Relaxed structures from a DFT study of these cases:
- a Ga vacancy near the interface of amorphous Al2O3 on amorphous InGa3Zn2O8
- a Ga vacancy with added 3 H near the interface of amorphous Al2O3 on amorphous InGa3Zn2O8

They can include metastable forms and reference structures, such as a clean host or a free molecule. Learned potentials proposed many of the starting structures, and made any amorphous part.

A periodic cell (Al52Ga29H3In10O158Zn20), relaxed in r2SCAN:
272
Lattice="11 0 0 0 11 0 0 0 25.3497" pbc="T T T"
Ga 8.359 3.893 0.232
O 7.859 9.365 0.227
O 0.277 9.898 0.283
In 2.509 3.89 0.436
Zn 7.56 0.323 0.709
Zn 3.603 0.658 0.679
O 5.608 7.186 0.751
Ga 9.579 9.075 0.926
Ga 5.532 5.224 0.971
Ga 3.425 7.332 1.012
O 5.781 3.179 1.212
O 3.674 5.46 1.161
O 8.941 5.451 1.158
In 10.974 6.177 1.246
O 1.503 7.717 1.196
O 8.97 2.803 1.612
O 2.985 2.273 1.672
Zn 10.916 2.859 1.697
O 3.288 10.081 1.724
O 0.354 0.977 1.766
Zn 1.434 9.694 1.902
O 8.974 10.538 2.133
O 6.262 0.331 2.17
O 0.779 4.453 2.325
O 9.855 7.777 2.325
Ga 6.014 2.072 2.621
O 5.982 5.486 2.816
Zn 8.291 6.372 2.774
O 3.909 7.798 2.796
O 7.25 7.965 3.134
Ga 10.277 0.359 3.156
Zn 8.679 3.622 3.292
Ga 5.604 7.266 3.343
Ga 2.8 1.99 3.452
Ga 3.834 9.832 3.453
In 7.273 9.989 3.459
O 0.366 9.811 3.597
O 4.625 2.509 3.869
Zn 4.758 4.546 3.925
O 0.951 6.702 3.879
O 7.25 2.41 3.956
Ga 10.703 8.049 3.958
O 2.843 0.319 4.121
Ga 1.257 4.796 4.082
O 9.975 1.838 4.268
O 8.703 5.197 4.306
Zn 2.79 7.12 4.368
O 5.407 9.746 4.389
O 1.731 2.93 4.569
O 3.096 5.186 4.717
O 8.645 10.65 4.924
O 2.95 8.903 5.064
Zn 1.588 10.325 5.129
Ga 8.28 1.481 5.228
O 5.127 7.198 5.176
Ga 5.467 2.401 5.57
O 5.875 4.218 5.634
O 10.016 7.963 5.63
Zn 10.704 2.869 5.825
O 0.507 4.673 5.829
Ga 4.639 8.847 5.986
O 6.631 1.105 6.15
In 7.788 4.947 6.207
Zn 4.781 5.831 6.429
O 8.75 2.821 6.505
In 2.42 3.857 6.554
Zn 10.711 6.289 6.6
O 4.011 2.42 6.734
In 9.075 9.517 6.677
O 0.515 10.278 6.673
O 4.535 10.423 7.018
O 7.034 9.094 7.141
O 0.931 2.401 7.395
O 1.322 7.036 7.419
O 9.162 5.688 7.489
Ga 6.323 10.767 7.474
O 6.305 5.958 7.644
Zn 1.508 0.541 7.745
Ga 0.816 8.72 7.732
O 3.634 5.086 7.806
O 4.208 8.005 7.831
O 8.71 0.171 8.091
Ga 4.414 1.883 8.436
In 8.006 2.199 8.476
O 10.085 8.823 8.46
O 6.097 1.182 8.722
Zn 2.817 6.705 8.703
In 6.205 7.788 8.747
Ga 3.855 9.747 8.692
O 3.117 0.709 8.903
O 2.007 9.489 8.862
Ga 5.447 4.786 8.964
Ga 0.297 2.664 9.144
O 7.106 3.961 9.12
Zn 8.724 5.139 9.281
O 9.61 3.186 9.528
O 5.556 9.726 9.549
O 0.197 0.802 9.644
O 4.453 3.255 9.673
O 1.542 3.871 9.753
Ga 9.533 10.889 9.779
Ga 9.524 7.87 9.932
O 5.007 6.265 10.03
O 7.801 7.26 9.964
O 10.111 6.195 10.293
Zn 1.837 10.926 10.345
Zn 6.284 0.247 10.583
O 8.188 0.987 10.574
O 2.107 6.825 10.597
Ga 2.961 3.166 10.718
H 5.366 6.496 10.93
O 9.812 9.446 10.983
In 0.717 5.325 11.175
O 3.034 9.729 11.255
O 2.358 1.617 11.465
H 3.48 5.335 11.585
In 9.122 2.602 11.664
Zn 7.72 6.369 11.8
Ga 2.341 8.163 11.856
O 5.265 1.028 12.047
O 3.216 4.502 12.022
O 10.967 3.509 12.06
O 8.191 4.516 12.114
O 5.991 7.199 12.317
Zn 3.648 0.103 12.49
H 4.59 7.377 12.653
O 10.25 1.029 12.801
Ga 1.029 1.482 12.79
Ga 9.931 9.095 12.844
O 0.722 8.304 12.947
O 8.55 7.854 12.993
O 3.636 7.538 13.071
O 0.68 5.628 13.28
Ga 6.157 1.874 13.382
O 1.957 0.004 13.486
Ga 6.78 8.349 13.514
O 8.006 2.142 13.592
O 5.976 3.701 13.602
Zn 4.177 4.312 13.691
Al 0.158 4.048 13.83
Al 7.829 4.11 13.798
O 6.62 10.137 13.784
O 1.36 2.751 14.016
Al 0.75 7.059 14.241
O 9.77 10.02 14.438
Ga 9.456 0.937 14.576
O 9.535 4.032 14.573
O 7.516 5.632 14.76
Al 3.792 7.554 14.918
O 4.249 5.746 15.036
O 5.534 1.411 15.116
O 5.834 7.667 15.1
O 3.44 9.362 15.132
Al 2.055 10.488 15.142
O 2.13 6.831 15.255
O 10.393 7.295 15.304
Al 6.5 10.905 15.331
O 3.319 3.474 15.469
Al 5.925 5.841 15.622
Al 8.827 6.509 15.677
Al 1.527 2.528 15.793
O 0.847 4.306 15.832
Al 2.558 5.148 15.837
O 8.106 0.404 15.912
O 10.573 1.918 15.873
Al 10.026 9.002 15.94
O 2.353 0.974 16.037
Al 4.819 2.754 16.142
O 8.349 8.229 16.093
O 0.744 9.672 16.053
Al 9.872 3.591 16.361
O 5.882 4.16 16.453
O 5.807 9.843 16.532
Al 6.683 8.256 16.725
Al 4.141 9.412 16.774
O 9.06 5.216 16.906
O 8.177 2.903 16.955
O 4.092 7.679 16.987
O 6.751 6.408 17.178
Al 7.395 4.454 17.351
Al 8.069 1.246 17.477
O 4.406 1.998 17.649
O 2.655 5.322 17.586
O 2.982 10.239 17.683
O 1.645 2.602 17.754
Al 1.231 9.656 17.785
Al 2.784 1.071 17.909
Al 2.944 6.99 18.139
O 10.294 9.148 18.117
O 10.427 3.507 18.183
O 1.5 7.987 18.239
O 6.637 0.656 18.327
Al 1.29 4.362 18.345
O 9.464 0.849 18.489
Al 0.026 1.837 18.525
O 6.956 8.576 18.46
O 0.999 0.252 18.581
O 0.226 5.765 18.59
Al 9.567 5.09 18.947
Al 7.351 6.868 18.925
Al 10.851 7.471 18.957
O 7.615 4.81 19.075
O 9.097 6.896 19.085
Al 5.239 1.603 19.2
Al 9.556 10.277 19.347
Al 6.482 10.1 19.379
O 4.827 9.382 19.645
O 3.503 0.989 19.663
O 3.563 6.815 19.762
O 6.067 2.945 20.129
O 1.986 4.267 20.067
O 6.065 6.472 20.088
O 0.571 1.932 20.244
O 8.06 10.11 20.232
Al 1.085 0.184 20.477
Al 6.249 4.731 20.523
O 5.808 0.495 20.617
Al 5.005 7.859 20.636
O 2.211 9.778 20.592
O 9.885 4.723 20.671
O 0.283 7.531 20.68
Al 3.89 10.52 20.664
Al 3.04 5.52 20.819
O 10.542 10.35 20.775
Al 1.403 3.057 21.25
O 4.466 4.627 21.392
Al 6.662 1.846 21.483
Al 0.134 5.857 21.534
Al 1.826 8.179 21.534
O 6.341 8.609 21.621
O 1.891 6.267 21.924
O 3.685 8.2 21.886
Al 7.705 9.588 21.894
O 8.344 2.359 21.974
O 7.282 4.897 22.034
Al 8.972 4.233 22.146
O 1.102 0.432 22.276
O 2.78 2.469 22.257
O 0.497 3.993 22.402
O 4.012 10.947 22.481
Al 10.723 10.196 22.594
Al 4.219 3.419 22.669
O 9.193 9.068 22.72
O 5.712 2.483 22.847
O 9.863 6.05 22.763
O 7.195 0.11 22.857
Al 2.578 0.84 23.049
O 0.916 8.851 23.041
Al 8.53 1.37 23.464
Al 6.655 5.767 23.456
O 5.082 6.391 23.453
Al 4.285 7.909 23.491
Al 5.467 10.802 23.529
Al 9.319 7.484 23.552
O 10.032 0.486 23.88
O 9.323 3.779 23.947
Al 0.089 3.97 24.079
O 7.653 7.114 24.053
O 5.45 9.144 24.159
O 4.101 3.497 24.432
O 2.956 8.012 24.645
O 2.158 0.557 24.702
Al 5.757 2.604 24.772
O 6.689 4.577 24.837
Al 1.13 8.393 24.785
O 5.171 0.871 24.899
O 7.584 1.923 24.87
O 0.97 5.17 25.003
O 10.341 7.704 24.989
O 0.558 2.599 25.094
Al 6.642 8.191 25.08
Al 0.448 0.753 25.238

A periodic cell (Al52Ga29H3In10O158Zn20), relaxed in r2SCAN:
272
Lattice="11 0 0 0 11 0 0 0 25.3497" pbc="T T T"
Ga 8.354 3.897 0.232
O 7.862 9.368 0.219
O 0.275 9.896 0.282
In 2.501 3.889 0.444
Zn 7.568 0.322 0.715
Zn 3.597 0.657 0.679
O 5.598 7.186 0.723
Ga 9.578 9.073 0.929
Ga 5.529 5.225 0.96
Ga 3.43 7.333 1
O 5.782 3.176 1.206
O 3.673 5.46 1.152
O 8.943 5.454 1.154
O 1.506 7.716 1.188
In 10.978 6.177 1.25
O 8.957 2.808 1.615
O 2.983 2.268 1.672
Zn 10.901 2.851 1.7
O 3.284 10.079 1.719
O 0.347 0.973 1.764
Zn 1.432 9.684 1.905
O 8.972 10.535 2.137
O 6.262 0.321 2.169
O 0.783 4.44 2.31
O 9.856 7.777 2.326
Ga 6.019 2.064 2.61
O 5.997 5.49 2.794
Zn 8.29 6.378 2.77
O 3.917 7.8 2.779
O 7.247 7.973 3.11
Ga 10.281 0.349 3.16
Zn 8.661 3.639 3.29
Ga 5.607 7.265 3.336
Ga 3.833 9.827 3.447
Ga 2.808 1.98 3.453
In 7.276 9.99 3.474
O 0.364 9.801 3.6
O 7.259 2.398 3.945
O 4.634 2.506 3.856
Zn 4.772 4.547 3.906
O 0.948 6.692 3.853
Ga 10.7 8.037 3.966
O 2.837 0.309 4.12
Ga 1.259 4.786 4.066
O 9.988 1.831 4.269
O 8.707 5.209 4.307
Zn 2.795 7.101 4.338
O 5.404 9.737 4.393
O 1.73 2.915 4.565
O 3.094 5.171 4.657
O 8.656 10.642 4.937
O 2.938 8.887 5.037
Zn 1.585 10.312 5.134
Ga 8.304 1.483 5.22
O 5.123 7.183 5.157
Ga 5.493 2.416 5.55
O 5.908 4.224 5.603
O 10.025 7.942 5.64
Zn 10.708 2.871 5.832
O 0.513 4.669 5.813
Ga 4.608 8.826 5.976
O 6.654 1.115 6.135
In 7.818 4.976 6.222
Zn 4.817 5.812 6.419
O 8.757 2.829 6.502
In 2.433 3.836 6.519
Zn 10.772 6.29 6.628
O 4.033 2.393 6.701
In 9.124 9.521 6.704
O 0.535 10.225 6.694
O 4.535 10.433 6.992
O 7.081 9.114 7.202
O 0.936 2.389 7.4
Ga 6.318 10.765 7.406
O 9.219 5.679 7.523
O 1.385 6.985 7.488
O 6.36 5.97 7.615
O 3.644 5.039 7.733
Zn 1.503 0.521 7.751
O 4.209 8.03 7.764
Ga 0.872 8.666 7.777
O 8.816 0.198 8.106
Ga 4.434 1.888 8.411
In 8.006 2.185 8.467
O 10.122 8.759 8.462
O 6.11 1.141 8.702
Ga 3.862 9.76 8.666
Zn 2.976 6.643 8.791
In 6.147 7.758 8.771
O 3.126 0.73 8.897
O 2.027 9.521 8.877
Ga 5.449 4.831 8.993
Ga 0.316 2.668 9.149
O 7.106 3.958 9.109
Zn 8.756 5.069 9.268
O 9.619 3.172 9.535
O 5.486 9.687 9.618
O 0.221 0.826 9.697
O 4.472 3.245 9.653
O 1.54 3.892 9.773
Ga 9.555 10.92 9.816
O 4.862 6.289 9.948
Ga 9.485 7.886 9.926
O 7.733 7.405 10.067
Zn 1.875 10.96 10.353
O 9.954 6.193 10.465
Zn 6.264 0.229 10.566
O 8.177 0.985 10.589
O 1.961 6.914 10.576
Ga 2.988 3.19 10.707
O 9.829 9.458 10.994
In 0.705 5.348 11.173
O 3.005 9.746 11.311
H 3.827 5.268 11.441
O 2.382 1.655 11.488
H 5.771 7.237 11.463
In 9.122 2.588 11.673
Zn 7.978 6.334 11.778
O 3.339 4.571 11.944
Ga 2.255 8.195 11.852
O 5.273 1.019 12.056
O 10.959 3.526 12.066
O 8.174 4.467 12.139
O 6.04 7.108 12.392
Zn 3.643 0.127 12.511
H 4.393 7.313 12.7
O 10.252 1.033 12.81
Ga 1.031 1.505 12.786
Ga 9.938 9.126 12.851
O 8.562 7.855 13.012
O 0.694 8.322 12.997
O 3.533 7.559 13.116
O 0.682 5.638 13.296
Ga 6.153 1.87 13.389
O 1.946 0.03 13.502
O 8.002 2.128 13.62
O 5.967 3.692 13.647
Ga 6.84 8.355 13.58
Zn 4.163 4.32 13.674
Al 0.145 4.058 13.831
Al 7.817 4.09 13.825
O 6.625 10.133 13.792
O 1.351 2.77 14.023
Al 0.736 7.06 14.273
O 9.747 10.026 14.451
Ga 9.447 0.943 14.587
O 9.529 4.034 14.588
O 7.511 5.638 14.758
O 4.237 5.756 15.031
Al 3.761 7.562 14.965
O 5.523 1.4 15.122
O 5.833 7.662 15.08
Al 2.044 10.5 15.15
O 3.428 9.371 15.15
O 2.109 6.832 15.298
O 10.378 7.295 15.335
Al 6.497 10.906 15.342
O 3.315 3.48 15.463
Al 5.916 5.83 15.622
Al 8.813 6.508 15.698
Al 1.512 2.53 15.799
Al 2.549 5.142 15.845
O 8.1 0.399 15.928
O 10.567 1.92 15.879
O 0.839 4.308 15.855
O 2.346 0.983 16.046
Al 10.012 9.009 15.959
Al 4.811 2.752 16.138
O 8.324 8.234 16.082
O 0.732 9.681 16.056
Al 9.866 3.59 16.372
O 5.873 4.161 16.46
O 5.8 9.835 16.532
Al 6.668 8.252 16.738
Al 4.133 9.426 16.792
O 9.043 5.212 16.916
O 8.165 2.899 16.96
O 4.088 7.685 16.984
O 6.738 6.411 17.176
Al 7.383 4.446 17.363
Al 8.057 1.244 17.489
O 2.658 5.319 17.594
O 4.399 2.003 17.651
O 2.969 10.247 17.693
O 1.635 2.605 17.762
Al 1.221 9.662 17.788
Al 2.775 1.08 17.916
Al 2.934 6.991 18.138
O 10.278 9.15 18.107
O 10.414 3.507 18.19
O 1.491 7.991 18.237
O 6.623 0.649 18.33
Al 1.283 4.365 18.345
O 9.455 0.854 18.495
Al 0.016 1.84 18.534
O 6.948 8.571 18.469
O 0.984 0.254 18.585
O 0.218 5.767 18.58
Al 7.343 6.863 18.935
Al 9.56 5.091 18.95
Al 10.844 7.47 18.956
O 7.605 4.814 19.081
O 9.089 6.897 19.082
Al 5.23 1.601 19.203
Al 9.552 10.281 19.347
Al 6.472 10.094 19.395
O 4.809 9.383 19.63
O 3.493 0.993 19.667
O 3.554 6.817 19.76
O 6.065 2.939 20.129
O 1.973 4.273 20.069
O 6.051 6.468 20.091
O 0.563 1.934 20.25
O 8.058 10.12 20.23
Al 1.077 0.186 20.481
Al 6.236 4.726 20.53
O 5.796 0.489 20.618
Al 4.994 7.861 20.628
O 2.201 9.779 20.588
O 9.881 4.725 20.671
O 0.279 7.527 20.676
Al 3.88 10.519 20.664
Al 3.034 5.521 20.82
O 10.537 10.346 20.775
Al 1.396 3.06 21.253
O 4.457 4.619 21.386
Al 6.659 1.839 21.486
Al 0.131 5.855 21.539
Al 1.819 8.181 21.534
O 6.337 8.626 21.589
O 1.889 6.271 21.926
O 3.681 8.21 21.879
Al 7.704 9.595 21.892
O 8.341 2.36 21.972
O 7.277 4.896 22.032
Al 8.967 4.233 22.146
O 1.096 0.431 22.277
O 2.771 2.47 22.258
O 0.491 3.998 22.403
O 4.004 10.949 22.479
Al 10.716 10.197 22.596
Al 4.212 3.418 22.672
O 9.187 9.069 22.718
O 7.189 0.118 22.849
O 5.706 2.482 22.845
O 9.856 6.051 22.762
O 0.909 8.85 23.038
Al 2.571 0.841 23.05
O 5.077 6.391 23.422
Al 8.529 1.376 23.465
Al 6.651 5.77 23.451
Al 4.283 7.91 23.484
Al 5.46 10.807 23.524
Al 9.315 7.486 23.553
O 10.027 0.485 23.879
O 9.318 3.775 23.946
O 7.647 7.119 24.044
Al 0.085 3.969 24.082
O 5.454 9.145 24.141
O 4.096 3.496 24.433
O 2.954 8.015 24.635
O 2.152 0.555 24.702
Al 5.751 2.601 24.771
O 6.686 4.581 24.831
Al 1.127 8.392 24.783
O 5.164 0.87 24.896
O 7.58 1.92 24.87
O 0.967 5.171 25.001
O 10.338 7.704 24.988
O 0.551 2.596 25.093
Al 6.643 8.199 25.074
Al 0.444 0.75 25.242

A periodic cell (Al52Ga29H3In10O158Zn20), relaxed in r2SCAN:
272
Lattice="11 0 0 0 11 0 0 0 25.3497" pbc="T T T"
Ga 8.355 3.881 0.229
O 7.852 9.36 0.23
O 0.275 9.888 0.274
In 2.502 3.885 0.435
Zn 7.548 0.314 0.702
Zn 3.602 0.661 0.676
O 5.606 7.182 0.767
Ga 9.574 9.068 0.927
Ga 5.529 5.218 0.968
Ga 3.411 7.321 1.016
O 5.772 3.174 1.21
O 8.93 5.436 1.18
O 3.671 5.452 1.167
O 1.492 7.706 1.203
In 10.964 6.163 1.253
O 8.972 2.798 1.613
O 0.358 0.967 1.75
O 2.986 2.273 1.678
Zn 10.917 2.85 1.694
O 3.29 10.089 1.73
Zn 1.438 9.69 1.888
O 8.973 10.528 2.134
O 6.264 0.329 2.177
O 0.777 4.441 2.337
O 9.853 7.769 2.33
Ga 6.026 2.072 2.618
O 5.991 5.481 2.811
Zn 8.292 6.385 2.79
O 3.901 7.803 2.795
Ga 10.287 0.348 3.138
O 7.243 7.973 3.129
Zn 8.675 3.664 3.269
Ga 5.6 7.263 3.316
Ga 2.814 1.986 3.456
Ga 3.838 9.835 3.456
In 7.274 9.991 3.471
O 0.372 9.802 3.589
O 7.272 2.423 3.938
O 4.64 2.507 3.876
Zn 4.766 4.544 3.919
O 0.959 6.688 3.887
Ga 10.714 8.038 3.954
O 2.849 0.319 4.132
Ga 1.272 4.784 4.093
O 10.011 1.822 4.257
O 8.717 5.211 4.324
Zn 2.796 7.112 4.373
O 5.404 9.765 4.41
O 1.751 2.92 4.584
O 3.109 5.177 4.716
O 8.646 10.657 4.932
O 2.94 8.902 5.067
Zn 1.579 10.33 5.121
Ga 8.316 1.502 5.196
O 5.125 7.207 5.155
Ga 5.48 2.424 5.576
O 5.909 4.227 5.628
O 10.025 7.948 5.623
Zn 10.752 2.831 5.819
O 0.528 4.654 5.845
Ga 4.614 8.836 5.989
O 6.669 1.145 6.146
In 7.834 4.944 6.24
Zn 4.814 5.83 6.397
O 8.789 2.825 6.49
In 2.436 3.831 6.578
Zn 10.75 6.288 6.589
In 9.163 9.543 6.679
O 0.518 10.249 6.671
O 4.051 2.41 6.765
O 4.572 10.403 7.041
O 7.112 9.122 7.166
O 0.958 2.353 7.396
O 1.389 7.012 7.385
Ga 6.355 10.778 7.387
O 9.213 5.708 7.533
O 6.348 5.973 7.614
Ga 0.882 8.688 7.724
Zn 1.546 0.497 7.768
O 3.685 5.068 7.779
O 4.255 8 7.822
O 8.806 0.173 8.094
In 8.026 2.156 8.442
Ga 4.454 1.87 8.475
O 10.154 8.768 8.452
O 6.129 1.105 8.726
Zn 2.883 6.693 8.701
In 6.284 7.786 8.701
Ga 3.907 9.733 8.734
O 2.047 9.528 8.822
O 3.174 0.688 8.932
Ga 5.454 4.75 8.894
O 7.133 3.943 9.024
Ga 0.33 2.653 9.155
Zn 8.84 5.039 9.284
O 9.616 3.139 9.517
O 0.219 0.802 9.665
O 4.497 3.248 9.694
O 1.574 3.876 9.687
O 5.541 9.61 9.693
Ga 9.568 10.883 9.8
O 5.013 6.251 9.928
Ga 9.611 7.842 9.921
O 7.835 7.386 10.038
Zn 1.862 10.962 10.357
O 10.083 6.157 10.475
O 1.99 7 10.495
Zn 6.29 0.203 10.601
O 8.194 0.941 10.585
Ga 2.995 3.236 10.766
H 5.044 6.186 10.89
O 9.886 9.438 10.991
In 0.92 5.326 11.202
O 3.026 9.758 11.283
O 2.34 1.644 11.459
H 6.092 8.061 11.452
In 9.086 2.561 11.665
Zn 8.127 6.38 11.774
Ga 2.277 8.212 11.847
O 5.254 1.035 12.036
O 10.958 3.47 11.983
O 2.969 4.537 12.013
O 8.184 4.506 12.116
O 6.035 7.51 12.248
Zn 3.603 0.177 12.488
H 4.47 7.549 12.643
O 10.229 1.052 12.849
Ga 1.014 1.574 12.79
Ga 9.98 9.15 12.857
O 8.611 7.863 13.028
O 0.725 8.325 13.004
O 3.569 7.56 13.072
O 0.512 5.653 13.291
Ga 6.087 1.945 13.364
O 1.916 0.072 13.488
Zn 4.11 4.49 13.469
O 7.938 2.187 13.573
O 5.902 3.777 13.579
Al 0.025 4.041 13.695
Ga 6.918 8.416 13.658
Al 7.786 4.11 13.797
O 6.682 10.193 13.794
O 1.229 2.824 14.085
Al 0.696 7.052 14.277
O 9.759 10.024 14.466
Ga 9.468 0.941 14.624
O 9.506 4.013 14.59
O 7.505 5.661 14.725
Al 3.752 7.555 14.926
O 4.238 5.748 15.001
O 5.502 1.446 15.098
O 5.823 7.667 15.052
O 3.396 9.371 15.111
Al 2.018 10.515 15.129
O 2.106 6.795 15.238
Al 6.494 10.965 15.333
O 10.371 7.302 15.377
O 3.25 3.475 15.514
Al 5.908 5.823 15.599
Al 8.794 6.518 15.706
Al 1.508 2.551 15.84
O 8.099 0.429 15.926
O 10.548 1.907 15.931
Al 2.562 5.132 15.857
O 2.333 0.982 16.043
O 8.289 8.252 16.043
Al 10.006 9.013 15.99
Al 4.767 2.779 16.127
O 0.836 4.305 16.108
O 0.732 9.684 16.055
Al 9.878 3.595 16.39
O 5.87 4.164 16.433
O 5.784 9.858 16.49
Al 6.635 8.263 16.72
Al 4.117 9.446 16.738
O 9.023 5.21 16.907
O 8.155 2.902 16.972
O 4.084 7.707 16.955
O 6.728 6.42 17.153
Al 7.369 4.44 17.358
Al 8.062 1.252 17.5
O 4.401 2.004 17.644
O 2.697 5.353 17.601
O 2.978 10.249 17.69
O 1.626 2.563 17.807
Al 1.23 9.666 17.781
Al 2.777 1.08 17.92
Al 2.948 7.017 18.138
O 10.252 9.142 18.079
O 10.381 3.494 18.223
Al 1.247 4.379 18.222
O 1.488 7.997 18.231
O 6.62 0.645 18.321
O 6.928 8.582 18.445
O 9.444 0.842 18.517
O 0.968 0.228 18.606
Al 0.011 1.835 18.555
O 0.193 5.774 18.557
Al 7.328 6.871 18.917
Al 10.835 7.467 18.942
Al 9.549 5.089 18.951
O 7.583 4.827 19.073
O 9.073 6.903 19.075
Al 5.23 1.605 19.196
Al 9.543 10.263 19.349
Al 6.469 10.105 19.382
O 3.505 0.987 19.665
O 4.824 9.385 19.665
O 3.55 6.844 19.767
O 1.943 4.284 20.025
O 6.056 2.953 20.121
O 6.047 6.483 20.088
O 8.046 10.081 20.233
O 0.547 1.911 20.274
Al 1.061 0.167 20.492
Al 6.227 4.741 20.521
O 5.816 0.504 20.618
O 2.203 9.772 20.596
O 9.861 4.733 20.673
O 0.273 7.524 20.664
Al 4.989 7.863 20.653
Al 3.875 10.52 20.669
Al 3.011 5.514 20.78
O 10.524 10.322 20.782
Al 1.39 3.077 21.217
O 4.442 4.631 21.376
Al 6.65 1.863 21.477
Al 0.125 5.853 21.526
Al 1.818 8.167 21.53
O 6.325 8.597 21.651
O 1.884 6.264 21.911
O 3.673 8.203 21.901
Al 7.693 9.577 21.901
O 8.331 2.359 21.98
O 7.265 4.9 22.032
Al 8.959 4.239 22.149
O 2.759 2.471 22.241
O 1.091 0.398 22.292
O 0.49 4 22.391
O 4.006 10.953 22.481
Al 10.71 10.174 22.602
Al 4.198 3.424 22.659
O 9.178 9.058 22.731
O 5.697 2.494 22.841
O 9.858 6.05 22.763
O 7.189 0.097 22.869
Al 2.566 0.844 23.043
O 0.898 8.822 23.041
Al 8.517 1.356 23.461
Al 6.644 5.764 23.459
O 5.068 6.383 23.472
Al 4.275 7.904 23.5
Al 5.458 10.794 23.53
Al 9.308 7.475 23.558
O 10.02 0.477 23.884
O 9.318 3.788 23.948
Al 0.086 3.972 24.07
O 7.644 7.105 24.063
O 5.434 9.14 24.175
O 4.086 3.492 24.426
O 2.158 0.564 24.701
O 2.944 8.003 24.654
Al 5.748 2.605 24.764
O 6.682 4.57 24.837
Al 1.118 8.375 24.785
O 5.173 0.87 24.898
O 7.58 1.924 24.869
O 0.964 5.167 25.007
O 10.327 7.692 24.999
O 0.552 2.598 25.086
Al 6.633 8.187 25.086
Al 0.443 0.748 25.226
